Relaxed structures: Fd-3m Mg2GeO4(111) on Pmc21 ScAlN2(100) [wurtzite (11-20)]

2 cells of Mg2GeO4(111) on 2 of ScAlN2(100), with [1-10] along [010]; the film is strained by +1.8% and −2.0% in the plane and +0.1% along its normal. The learned potential PET-MAD placed the film on the substrate, for up to three pairs of terminations. DFT then relaxed up to 6 Å on each side of the interface, with the rest of the substrate held and the rest of the film rigid, and the same atoms of each slab alone.

The interface (24 Al, 16 Ge, 32 Mg, 48 N, 64 O and 24 Sc atoms), relaxed in r2SCAN+rVV10:
208
Lattice="0 5.9155 0 -9.8678 0 0 0 0 51.2" pbc="T T F"
Sc -7.434 1.011 6.643
Sc -2.5 1.011 6.643
Sc -4.967 4.91 6.644
Sc -0.033 4.91 6.644
N -5.326 0.983 6.778
N -0.392 0.983 6.778
N -7.79 4.938 6.778
N -2.856 4.938 6.778
Al -9.816 1.985 8.322
Al -4.882 1.985 8.322
N -7.916 2.125 8.28
N -2.982 2.125 8.28
N -5.446 3.794 8.28
N -0.512 3.794 8.28
Al -7.347 3.933 8.322
Al -2.413 3.933 8.322
Sc -7.414 1.039 9.983
Sc -2.48 1.039 9.983
N -5.247 1.086 10.009
N -0.313 1.086 10.009
N -7.714 4.832 10.009
N -2.78 4.832 10.009
Sc -4.944 4.878 9.985
Sc -0.01 4.878 9.985
Al -9.776 2.013 11.647
Al -4.842 2.013 11.647
N -7.898 2.132 11.647
N -2.964 2.132 11.647
N -5.431 3.784 11.647
N -0.497 3.784 11.647
Al -7.309 3.903 11.647
Al -2.375 3.903 11.647
Sc -7.404 1.038 13.308
Sc -2.47 1.038 13.308
N -5.242 1.085 13.308
N -0.308 1.085 13.308
N -7.709 4.83 13.308
N -2.775 4.83 13.308
Sc -4.937 4.878 13.308
Sc -0.003 4.878 13.308
Al -9.776 2.013 14.968
Al -4.842 2.013 14.968
N -7.898 2.132 14.968
N -2.964 2.132 14.968
N -5.431 3.784 14.968
N -0.497 3.784 14.968
Al -7.309 3.903 14.968
Al -2.375 3.903 14.968
Sc -7.404 1.038 16.629
Sc -2.47 1.038 16.629
N -5.242 1.085 16.629
N -0.308 1.085 16.629
N -7.709 4.83 16.629
N -2.775 4.83 16.629
Sc -4.937 4.878 16.629
Sc -0.003 4.878 16.629
Al -9.776 2.013 18.29
Al -4.842 2.013 18.29
N -7.898 2.132 18.29
N -2.964 2.132 18.29
N -5.431 3.784 18.29
N -0.497 3.784 18.29
Al -7.309 3.903 18.29
Al -2.375 3.903 18.29
Sc -7.404 1.038 19.951
Sc -2.47 1.038 19.951
N -5.242 1.085 19.951
N -0.308 1.085 19.951
N -7.709 4.83 19.951
N -2.775 4.83 19.951
Sc -4.937 4.878 19.951
Sc -0.003 4.878 19.951
Al -2.364 3.866 21.497
Al -9.768 2.008 21.561
Al -4.852 2.05 21.567
N -2.971 2.117 21.618
N -0.468 3.789 21.608
Al -7.316 3.876 21.601
N -7.861 2.068 21.72
N -5.44 3.848 21.748
N -2.807 4.87 22.974
N -5.223 1.016 23.089
N -0.474 1.075 23.058
N -7.871 4.777 23.264
Sc -0.197 4.921 23.318
Sc -7.387 0.892 23.439
Sc -2.619 1.016 23.355
Sc -4.922 4.889 23.577
Al -2.518 3.895 24.502
Al -0.142 2.024 24.606
Al -7.528 3.557 24.557
Al -4.99 1.86 24.747
N -3.259 2.304 25.029
N -0.759 3.737 24.984
N -8.242 1.988 25.088
N -5.859 3.57 25.291
O -6.002 0.652 25.526
O -3.324 5.079 25.52
O -0.805 0.837 25.754
Mg -1.665 5.219 26.639
Mg -6.701 2.138 26.727
Mg -1.84 2.207 26.702
Mg -4.145 3.749 26.68
Mg -9.075 0.859 26.83
Mg -6.457 5.212 26.764
O -7.459 3.726 27.798
O -7.44 0.708 27.937
O -2.526 0.748 27.905
O -4.975 2.201 27.862
O -0.048 2.284 27.932
O -2.49 3.703 27.903
O -0.001 5.205 27.871
O -4.944 5.149 27.968
Ge -4.171 0.74 28.499
Ge -9.108 3.739 28.493
Mg -0.899 0.757 29.078
Mg -5.803 3.671 29.076
Ge -7.458 0.727 29.719
Ge -2.515 3.699 29.678
O -9.125 0.742 30.299
O -4.203 0.747 30.283
O -6.659 2.222 30.255
O -1.719 2.221 30.28
O -9.11 3.717 30.276
O -4.181 3.69 30.297
O -6.655 5.159 30.27
O -1.715 5.182 30.261
Mg -2.539 0.742 31.471
Mg -5.008 2.221 31.47
Mg -0.072 2.221 31.471
Mg -7.473 3.7 31.471
Mg -5.006 5.178 31.471
Mg -0.074 5.178 31.47
O -5.834 0.748 32.639
O -0.9 3.705 32.639
O -0.874 0.746 32.653
O -8.274 2.225 32.666
O -3.353 2.21 32.67
O -5.808 3.703 32.653
O -8.287 5.168 32.67
O -3.34 5.183 32.666
Ge -7.49 0.739 33.258
Ge -2.556 3.696 33.258
Mg -4.184 0.743 33.847
Mg -9.118 3.7 33.847
Ge -0.879 0.745 34.436
Ge -5.813 3.703 34.436
O -7.494 0.738 35.041
O -5.027 2.217 35.028
O -0.082 2.232 35.024
O -2.56 3.696 35.041
O -5.016 5.189 35.024
O -0.093 5.175 35.028
O -2.535 0.735 35.056
O -7.469 3.693 35.056
Mg -5.829 0.742 36.224
Mg -8.297 2.221 36.224
Mg -3.362 2.221 36.224
Mg -0.895 3.7 36.224
Mg -8.296 5.178 36.224
Mg -3.363 5.178 36.224
O -9.123 0.748 37.392
O -4.163 0.746 37.407
O -6.642 2.21 37.423
O -1.696 2.225 37.419
O -9.097 3.703 37.407
O -4.189 3.705 37.392
O -6.629 5.183 37.419
O -1.708 5.168 37.423
Ge -0.912 0.739 38.011
Ge -5.846 3.696 38.011
Mg -7.474 0.743 38.6
Mg -2.54 3.7 38.6
Ge -4.168 0.745 39.19
Ge -9.102 3.703 39.19
O -3.412 2.248 39.739
O -3.424 5.162 39.737
O -5.828 0.731 39.798
O -0.905 0.774 39.76
O -8.288 2.251 39.844
O -5.881 3.654 39.835
O -0.898 3.729 39.774
O -8.289 5.154 39.802
Mg -1.72 2.275 40.929
Mg -6.588 5.187 40.946
Mg -1.793 5.261 40.902
Mg -9.164 0.735 41.003
Mg -4.21 3.631 41.02
Mg -6.611 2.103 41.059
O -2.58 0.88 41.959
O -2.541 3.776 42.048
O -7.493 0.646 42.078
O -0.257 5.261 42.142
O -0.139 2.185 42.186
O -4.985 5.078 42.208
O -5.086 2.113 42.402
Ge -4.103 0.629 42.815
Ge -9.652 3.741 42.924
O -7.884 3.997 43.059
Mg -0.953 0.759 43.52
Ge -7.685 5.857 43.738
Ge -2.616 4.037 43.833
Mg -5.501 3.823 43.867
O -2.967 5.806 44.136
O -0.931 3.664 44.303
O -9.127 0.468 44.455
O -6.185 5.57 44.513
O -3.831 3.123 44.566

The strained slab of Fd-3m Mg2GeO4(111) alone (16 Ge, 32 Mg and 64 O atoms), relaxed in r2SCAN+rVV10:
112
Lattice="0 5.9155 0 -9.8678 0 0 0 0 33.6" pbc="T T F"
O -0.959 0.752 7.249
O -2.675 3.707 7.343
O -7.347 0.746 7.397
Mg -9.158 0.746 8.034
Mg -1.715 2.233 8.12
Mg -1.721 5.186 8.112
Mg -6.787 2.05 8.64
Mg -6.785 5.359 8.641
Mg -3.921 3.704 8.715
O -9.838 2.246 9.43
O -9.84 5.162 9.428
O -2.576 0.746 9.483
O -4.999 2.218 9.516
O -7.434 3.705 9.477
O -4.999 5.189 9.517
O -2.381 3.7 9.848
O -7.428 0.746 9.918
Ge -9.153 3.705 10.137
Ge -4.166 0.746 10.184
Mg -0.856 0.746 10.664
Mg -5.835 3.704 10.835
Ge -7.462 0.747 11.618
Ge -2.47 3.704 11.553
O -9.113 3.704 11.937
O -4.217 0.745 11.965
O -9.153 0.745 12.09
O -1.694 2.183 12.06
O -6.638 2.261 12.076
O -4.192 3.703 12.057
O -6.639 5.148 12.079
O -1.693 5.225 12.056
Mg -2.533 0.745 13.228
Mg -5 2.224 13.227
Mg -0.065 2.224 13.228
Mg -7.466 3.703 13.228
Mg -4.999 5.182 13.228
Mg -0.067 5.181 13.227
O -0.867 0.749 14.41
O -5.827 0.751 14.396
O -8.267 2.228 14.422
O -3.346 2.213 14.427
O -5.801 3.707 14.41
O -0.893 3.708 14.396
O -8.28 5.171 14.427
O -3.333 5.186 14.422
Ge -7.483 0.742 15.015
Ge -2.549 3.699 15.015
Mg -4.178 0.746 15.604
Mg -9.111 3.703 15.604
Ge -0.872 0.748 16.194
Ge -5.806 3.706 16.194
O -7.487 0.742 16.798
O -2.528 0.738 16.814
O -5.02 2.22 16.785
O -0.075 2.235 16.781
O -7.462 3.696 16.814
O -2.553 3.699 16.798
O -5.009 5.192 16.781
O -0.086 5.178 16.785
Mg -5.822 0.745 17.981
Mg -8.29 2.224 17.981
Mg -3.355 2.224 17.981
Mg -0.888 3.703 17.981
Mg -8.289 5.182 17.981
Mg -3.356 5.181 17.981
O -9.116 0.751 19.149
O -4.182 3.708 19.149
O -4.156 0.749 19.164
O -6.635 2.213 19.18
O -1.688 2.228 19.176
O -9.09 3.707 19.164
O -6.622 5.186 19.176
O -1.701 5.171 19.18
Ge -0.905 0.742 19.768
Ge -5.839 3.699 19.768
Mg -7.467 0.746 20.357
Mg -2.533 3.703 20.357
Ge -4.161 0.748 20.947
Ge -9.095 3.706 20.947
O -0.898 0.777 21.517
O -3.405 2.251 21.496
O -0.891 3.732 21.531
O -3.417 5.165 21.494
O -5.821 0.734 21.555
O -8.281 2.255 21.601
O -5.874 3.657 21.592
O -8.282 5.157 21.559
Mg -1.713 2.278 22.686
Mg -6.582 5.191 22.703
Mg -1.786 5.264 22.659
Mg -9.157 0.738 22.76
Mg -6.604 2.107 22.816
Mg -4.203 3.634 22.777
O -2.574 0.883 23.716
O -7.486 0.649 23.836
O -2.534 3.779 23.805
O -0.132 2.188 23.943
O -0.25 5.264 23.899
O -4.978 5.081 23.965
O -5.079 2.116 24.159
Ge -4.096 0.632 24.572
Ge -9.645 3.744 24.681
O -7.877 4 24.816
Mg -0.946 0.763 25.277
Ge -7.678 5.861 25.495
Mg -5.494 3.826 25.624
Ge -2.609 4.04 25.59
O -2.96 5.809 25.893
O -0.924 3.668 26.06
O -9.12 0.471 26.212
O -3.824 3.126 26.323
O -6.178 5.573 26.27

The interface (24 Al, 16 Ge, 32 Mg, 48 N, 64 O and 24 Sc atoms), relaxed in r2SCAN+rVV10:
208
Lattice="0 5.9155 0 -9.8678 0 0 0 0 51.84" pbc="T T F"
Sc -7.434 1.011 6.776
Sc -2.5 1.011 6.776
Sc -4.967 4.91 6.777
Sc -0.033 4.91 6.777
N -5.326 0.983 6.911
N -0.392 0.983 6.911
N -7.79 4.938 6.911
N -2.856 4.938 6.911
N -7.916 2.125 8.413
N -2.982 2.125 8.413
N -5.446 3.794 8.414
N -0.512 3.794 8.414
Al -9.816 1.985 8.456
Al -4.882 1.985 8.456
Al -7.347 3.933 8.455
Al -2.413 3.933 8.455
Sc -7.414 1.039 10.116
Sc -2.48 1.039 10.116
N -5.247 1.086 10.142
N -0.313 1.086 10.142
N -7.714 4.832 10.142
N -2.78 4.832 10.142
Sc -4.944 4.878 10.118
Sc -0.01 4.878 10.118
Al -9.776 2.013 11.78
Al -4.842 2.013 11.78
N -7.898 2.132 11.78
N -2.964 2.132 11.78
N -5.431 3.784 11.78
N -0.497 3.784 11.78
Al -7.309 3.903 11.78
Al -2.375 3.903 11.78
Sc -7.404 1.038 13.441
Sc -2.47 1.038 13.441
N -5.242 1.085 13.441
N -0.308 1.085 13.441
N -7.709 4.83 13.441
N -2.775 4.83 13.441
Sc -4.937 4.878 13.441
Sc -0.003 4.878 13.441
Al -9.776 2.013 15.102
Al -4.842 2.013 15.102
N -7.898 2.132 15.102
N -2.964 2.132 15.102
N -5.431 3.784 15.102
N -0.497 3.784 15.102
Al -7.309 3.903 15.102
Al -2.375 3.903 15.102
Sc -7.404 1.038 16.763
Sc -2.47 1.038 16.763
N -5.242 1.085 16.763
N -0.308 1.085 16.763
N -7.709 4.83 16.763
N -2.775 4.83 16.763
Sc -4.937 4.878 16.763
Sc -0.003 4.878 16.763
Al -9.776 2.013 18.423
Al -4.842 2.013 18.423
N -7.898 2.132 18.423
N -2.964 2.132 18.423
N -5.431 3.784 18.423
N -0.497 3.784 18.423
Al -7.309 3.903 18.423
Al -2.375 3.903 18.423
Sc -7.404 1.038 20.084
Sc -2.47 1.038 20.084
N -5.242 1.085 20.084
N -0.308 1.085 20.084
N -7.709 4.83 20.084
N -2.775 4.83 20.084
Sc -4.937 4.878 20.084
Sc -0.003 4.878 20.084
N -7.981 2.157 21.577
Al -4.779 1.992 21.729
Al -9.845 2.067 21.721
Al -7.307 3.852 21.745
N -5.383 3.787 21.845
Al -2.382 3.924 21.769
N -0.519 3.853 21.779
N -2.899 2.1 21.89
Sc -7.487 0.812 23.007
N -5.272 0.939 23.227
N -7.838 4.715 23.343
N -0.311 1.188 23.407
N -2.691 4.906 23.439
Sc -0.074 4.95 23.452
Sc -4.848 4.829 23.573
Sc -2.469 1.173 23.759
N -7.599 2.148 24.371
Al -5.851 1.898 24.695
Al -9.32 2.037 25.018
Al -7.415 3.91 25.056
Al -2.29 4.174 25.145
N -5.485 3.692 25.381
N -0.414 3.993 25.399
N -2.838 2.489 25.643
O -7.809 5.396 26.036
O -5.305 1.099 26.149
O -0.248 0.924 26.161
O -2.894 5.442 26.176
O -8.279 2.934 26.449
Ge -4.398 2.595 26.585
Ge -9.479 5.235 26.615
Mg -1.316 2.301 27.134
Mg -6.184 5.56 27.127
Ge -2.927 5.427 27.91
Ge -7.918 2.545 28.08
O -4.546 2.566 28.379
O -2.108 3.913 28.387
O -9.544 5.316 28.406
O -4.617 5.447 28.44
O -7.079 1.029 28.454
O -2.139 0.997 28.461
O -7.003 4.011 28.501
O -9.611 2.43 28.588
Mg -5.413 1.024 29.607
Mg -2.934 2.488 29.629
Mg -5.395 3.994 29.643
Mg -7.871 5.438 29.632
Mg -0.503 0.959 29.653
Mg -0.505 3.919 29.655
O -3.769 1.003 30.829
O -6.237 2.483 30.808
O -8.697 3.947 30.849
O -3.759 3.961 30.839
O -1.315 5.416 30.815
O -6.217 5.457 30.846
O -8.699 0.983 30.851
O -1.313 2.46 30.855
Ge -7.9 2.468 31.442
Ge -2.977 5.443 31.44
Mg -4.615 2.474 32.028
Mg -9.549 5.432 32.028
Ge -1.309 2.477 32.617
Ge -6.243 5.435 32.617
O -5.447 1.005 33.205
O -0.524 0.991 33.209
O -7.925 2.47 33.222
O -2.966 2.467 33.237
O -5.458 3.949 33.209
O -0.513 3.963 33.205
O -7.9 5.425 33.237
O -2.991 5.428 33.222
Mg -8.726 0.995 34.405
Mg -3.794 0.995 34.404
Mg -6.26 2.474 34.405
Mg -8.727 3.952 34.404
Mg -3.792 3.952 34.405
Mg -1.326 5.431 34.405
O -7.06 0.999 35.599
O -2.139 0.984 35.604
O -9.554 2.479 35.573
O -4.594 2.477 35.587
O -7.073 3.942 35.604
O -2.126 3.957 35.599
O -9.528 5.435 35.587
O -4.62 5.437 35.573
Ge -1.343 2.47 36.192
Ge -6.277 5.428 36.192
Mg -7.905 2.474 36.781
Mg -2.971 5.432 36.781
Ge -4.599 2.477 37.37
Ge -9.533 5.435 37.37
O -8.736 1.005 37.958
O -3.813 0.991 37.962
O -6.255 2.467 37.99
O -1.347 2.47 37.975
O -8.747 3.949 37.962
O -3.802 3.963 37.958
O -6.28 5.428 37.975
O -1.321 5.425 37.99
Mg -7.083 0.995 39.158
Mg -2.148 0.995 39.158
Mg -9.549 2.474 39.158
Mg -7.082 3.952 39.158
Mg -2.149 3.952 39.158
Mg -4.615 5.431 39.158
O -0.503 1.014 40.323
O -0.506 3.93 40.326
O -7.891 5.432 40.276
O -2.957 5.432 40.298
O -5.439 0.999 40.419
O -7.903 2.473 40.359
O -2.978 2.474 40.411
O -5.438 3.946 40.416
Ge -9.569 5.429 40.901
Ge -4.639 2.472 40.991
Mg -1.232 2.471 41.593
Mg -6.372 5.431 41.564
Ge -7.964 2.473 42.147
Ge -2.915 5.43 42.067
O -9.558 5.43 42.611
O -2.165 0.949 42.729
O -2.165 3.996 42.726
O -4.577 5.432 42.684
O -7.145 1.03 42.767
O -7.143 3.916 42.766
O -9.547 2.473 42.881
O -4.654 2.474 42.902
Mg -2.866 2.474 43.747
Mg -5.495 0.884 43.795
Mg -5.496 4.064 43.794
Mg -7.987 5.432 44.087
Mg -0.531 0.981 44.157
Mg -0.532 3.971 44.155
O -1.475 2.474 44.938
O -6.18 5.43 44.878
O -9.598 5.431 45.076

The strained slab of Fd-3m Mg2GeO4(111) alone (16 Ge, 32 Mg and 64 O atoms), relaxed in r2SCAN+rVV10:
112
Lattice="0 5.9155 0 -9.8678 0 0 0 0 32" pbc="T T F"
O -8.201 4.848 6.496
O -5.934 1.507 6.58
O -2.964 2.274 6.589
O -1.252 5.439 6.726
O -9.053 1.613 6.895
Mg -6.533 5.608 7.164
Ge -9.428 5.768 7.21
Ge -4.399 1.729 7.31
Mg -1.251 2.502 7.522
O -4.176 5.772 7.856
Ge -2.42 5.492 8.083
Ge -7.951 2.359 8.225
O -6.995 3.838 8.683
O -2.081 3.945 8.847
O -7.089 0.881 8.858
O -1.962 1.085 8.893
O -4.587 2.373 8.994
O -9.536 5.515 8.991
O -9.504 2.614 9.056
Mg -2.915 2.471 10.044
Mg -5.487 3.82 10.021
Mg -7.871 5.35 10.024
Mg -5.512 1.013 10.128
Mg -0.419 1.083 10.137
Mg -0.492 4.01 10.106
O -3.794 0.962 11.239
O -3.795 3.974 11.207
O -6.207 5.382 11.223
O -8.667 0.981 11.312
O -6.262 2.463 11.272
O -1.307 2.512 11.286
O -8.677 3.975 11.304
O -1.313 5.461 11.269
Ge -7.925 2.478 11.878
Ge -2.976 5.426 11.855
Mg -4.608 2.473 12.452
Mg -9.542 5.431 12.452
Ge -1.302 2.476 13.041
Ge -6.236 5.434 13.041
O -5.44 1.005 13.629
O -0.517 0.99 13.633
O -7.918 2.469 13.646
O -5.451 3.948 13.633
O -0.506 3.962 13.629
O -2.984 5.427 13.646
O -2.959 2.466 13.662
O -7.893 5.424 13.662
Mg -8.719 0.994 14.829
Mg -3.787 0.994 14.829
Mg -6.253 2.473 14.829
Mg -8.72 3.951 14.829
Mg -3.785 3.952 14.829
Mg -1.319 5.431 14.829
O -7.053 0.998 16.024
O -2.132 0.983 16.028
O -9.546 2.478 15.997
O -4.587 2.477 16.012
O -7.066 3.941 16.028
O -2.119 3.956 16.024
O -9.521 5.434 16.012
O -4.613 5.436 15.997
Ge -1.336 2.469 16.616
Ge -6.269 5.427 16.616
Mg -7.898 2.473 17.205
Mg -2.964 5.431 17.205
Ge -4.592 2.476 17.795
Ge -9.525 5.434 17.795
O -8.729 1.005 18.382
O -3.806 0.99 18.386
O -6.248 2.466 18.415
O -1.339 2.469 18.399
O -8.74 3.948 18.386
O -3.795 3.962 18.382
O -6.273 5.427 18.399
O -1.314 5.424 18.415
Mg -7.076 0.994 19.582
Mg -2.141 0.994 19.582
Mg -9.542 2.473 19.582
Mg -7.075 3.952 19.582
Mg -2.142 3.951 19.582
Mg -4.608 5.431 19.582
O -0.496 1.013 20.747
O -7.883 5.431 20.7
O -2.95 5.431 20.722
O -5.432 0.999 20.843
O -7.896 2.473 20.784
O -2.971 2.473 20.835
O -5.431 3.945 20.84
O -0.499 3.929 20.75
Ge -9.562 5.428 21.325
Ge -4.632 2.471 21.415
Mg -1.225 2.47 22.018
Mg -6.365 5.43 21.988
Ge -2.908 5.429 22.492
Ge -7.957 2.472 22.572
O -9.551 5.429 23.035
O -4.57 5.431 23.108
O -2.158 0.948 23.153
O -7.138 1.029 23.191
O -7.136 3.916 23.191
O -2.158 3.995 23.151
O -9.54 2.472 23.305
O -4.647 2.474 23.326
Mg -5.487 0.883 24.219
Mg -2.859 2.473 24.172
Mg -5.489 4.064 24.218
Mg -7.979 5.431 24.511
Mg -0.524 0.98 24.582
Mg -0.525 3.97 24.579
O -6.173 5.429 25.302
O -1.468 2.473 25.363
O -9.59 5.431 25.5

The interface (24 Al, 16 Ge, 32 Mg, 48 N, 64 O and 24 Sc atoms), relaxed in r2SCAN+rVV10:
208
Lattice="0 5.9155 0 -9.8678 0 0 0 0 51.2" pbc="T T F"
N -7.95 2.082 6.653
N -3.016 2.082 6.653
N -5.483 3.836 6.653
N -0.549 3.836 6.653
Al -9.702 2.229 6.962
Al -4.768 2.229 6.962
Al -7.235 3.689 6.962
Al -2.301 3.689 6.962
Sc -7.413 1.004 8.27
Sc -2.479 1.004 8.27
Sc -4.945 4.914 8.271
Sc -0.011 4.914 8.271
N -5.269 1.103 8.357
N -0.335 1.103 8.357
N -7.736 4.816 8.357
N -2.802 4.816 8.357
Al -9.78 2.025 10.011
Al -4.846 2.025 10.011
N -7.897 2.114 9.96
N -2.963 2.114 9.96
N -5.431 3.802 9.959
N -0.497 3.802 9.959
Al -7.314 3.891 10.011
Al -2.38 3.891 10.011
Sc -7.404 1.038 11.639
Sc -2.47 1.038 11.639
N -5.242 1.085 11.639
N -0.308 1.085 11.639
N -7.709 4.83 11.639
N -2.775 4.83 11.639
Sc -4.937 4.878 11.639
Sc -0.003 4.878 11.639
Al -9.776 2.013 13.299
Al -4.842 2.013 13.299
N -7.898 2.132 13.299
N -2.964 2.132 13.299
N -5.431 3.784 13.299
N -0.497 3.784 13.299
Al -7.309 3.903 13.299
Al -2.375 3.903 13.299
Sc -7.404 1.038 14.96
Sc -2.47 1.038 14.96
N -5.242 1.085 14.96
N -0.308 1.085 14.96
N -7.709 4.83 14.96
N -2.775 4.83 14.96
Sc -4.937 4.878 14.96
Sc -0.003 4.878 14.96
Al -9.776 2.013 16.621
Al -4.842 2.013 16.621
N -7.898 2.132 16.621
N -2.964 2.132 16.621
N -5.431 3.784 16.621
N -0.497 3.784 16.621
Al -7.309 3.903 16.621
Al -2.375 3.903 16.621
Sc -7.404 1.038 18.282
Sc -2.47 1.038 18.282
N -5.242 1.085 18.282
N -0.308 1.085 18.282
N -7.709 4.83 18.282
N -2.775 4.83 18.282
Sc -4.937 4.878 18.282
Sc -0.003 4.878 18.282
Al -9.776 2.013 19.943
Al -4.842 2.013 19.943
N -7.898 2.132 19.943
N -2.964 2.132 19.943
N -5.431 3.784 19.943
N -0.497 3.784 19.943
Al -7.309 3.903 19.943
Al -2.375 3.903 19.943
N -0.381 1.075 21.51
Sc -7.391 1.032 21.622
N -5.213 1.098 21.587
N -7.739 4.84 21.555
N -2.79 4.83 21.574
Sc -4.937 4.886 21.589
Sc -0.058 4.886 21.642
Sc -2.531 1.055 21.674
Al -9.811 1.97 23.124
Al -7.34 3.885 23.16
Al -2.435 3.915 23.239
Al -4.888 2.031 23.251
N -7.952 2.123 23.276
N -0.562 3.722 23.316
N -5.446 3.834 23.3
N -2.999 2.118 23.482
N -0.249 0.782 24.527
N -5.636 1.084 24.666
N -7.817 4.833 24.692
N -2.896 5.03 24.683
Sc -5.006 5.107 24.856
Sc -7.803 0.935 25.024
Sc -0.013 4.753 24.993
Sc -2.147 1.018 25.11
Mg -5.121 1.984 26.31
Mg -7.449 3.8 26.338
Mg -2.535 4.121 26.393
O -1.731 2.394 26.949
O -8.958 1.026 27.05
O -9.235 3.838 27.042
O -4.312 3.749 27.075
O -6.553 5.291 27.186
O -4.101 0.669 27.267
O -6.676 2.351 27.304
O -1.571 5.459 27.291
Ge -0.059 2.322 27.667
Ge -4.988 5.219 27.93
Mg -8.362 5.478 28.227
Mg -3.239 2.173 28.338
Ge -1.64 5.317 29.008
Ge -6.643 2.33 29.055
O -0.048 2.328 29.476
O -7.436 3.836 29.545
O -2.493 3.8 29.493
O -7.421 0.835 29.592
O -2.475 0.854 29.626
O -4.933 2.308 29.568
O -9.847 5.305 29.612
O -4.938 5.244 29.67
Mg -9.064 3.809 30.726
Mg -4.124 0.847 30.796
Mg -9.066 0.851 30.769
Mg -1.66 2.336 30.754
Mg -4.115 3.78 30.778
Mg -6.629 5.271 30.775
O -8.229 2.327 31.941
O -3.296 5.285 31.941
O -5.776 0.832 31.973
O -0.855 0.847 31.968
O -3.321 2.325 31.956
O -5.789 3.805 31.968
O -0.843 3.79 31.973
O -8.255 5.283 31.956
Ge -6.573 2.318 32.56
Ge -1.639 5.276 32.56
Mg -0.011 2.322 33.15
Mg -4.945 5.28 33.15
Ge -3.317 2.325 33.739
Ge -8.25 5.283 33.739
O -4.102 0.839 34.331
O -9.047 0.854 34.326
O -6.569 2.318 34.343
O -9.036 3.797 34.331
O -4.113 3.811 34.326
O -1.635 5.276 34.343
O -1.66 2.315 34.359
O -6.594 5.273 34.359
Mg -5.767 0.843 35.526
Mg -0.832 0.843 35.526
Mg -8.234 2.322 35.526
Mg -5.766 3.8 35.526
Mg -0.834 3.801 35.526
Mg -3.3 5.279 35.526
O -7.434 0.847 36.721
O -2.487 0.832 36.726
O -4.94 2.327 36.694
O -0.032 2.325 36.709
O -7.421 3.79 36.726
O -2.5 3.805 36.721
O -4.966 5.283 36.709
O -0.006 5.285 36.694
Ge -3.283 2.318 37.313
Ge -8.217 5.276 37.313
Mg -6.589 2.322 37.903
Mg -1.655 5.28 37.903
Ge -0.027 2.325 38.492
Ge -4.961 5.283 38.492
O -0.813 0.839 39.084
O -5.758 0.854 39.079
O -8.239 2.315 39.112
O -3.28 2.318 39.097
O -5.747 3.797 39.084
O -0.824 3.811 39.079
O -8.213 5.276 39.097
O -3.305 5.273 39.112
Mg -7.394 0.812 40.279
Mg -2.474 0.876 40.318
Mg -4.927 2.307 40.336
Mg -7.415 3.789 40.313
Mg -2.464 3.81 40.276
Mg -0.001 5.269 40.266
O -9.031 0.782 41.378
O -1.673 2.371 41.441
O -9.062 3.823 41.449
O -4.123 0.853 41.512
O -6.614 2.281 41.53
O -4.087 3.782 41.471
O -6.612 5.242 41.5
O -1.654 5.356 41.507
Ge -9.825 2.281 41.923
Ge -4.911 5.264 41.957
Mg -8.374 5.346 42.773
Mg -3.152 2.67 42.902
Ge -6.644 2.208 43.324
Ge -1.585 5.508 43.292
O -9.713 2.01 43.598
O -4.802 5.162 43.728
O -2.379 1.015 43.937
O -7.226 0.683 43.978
O -4.993 2.348 43.986
O -7.51 3.602 43.968
O -2.253 4.02 44.024
O -0.002 5.229 44.002
Mg -4.113 0.778 44.5
Mg -0.446 3.454 44.528
Mg -6.446 4.976 44.558
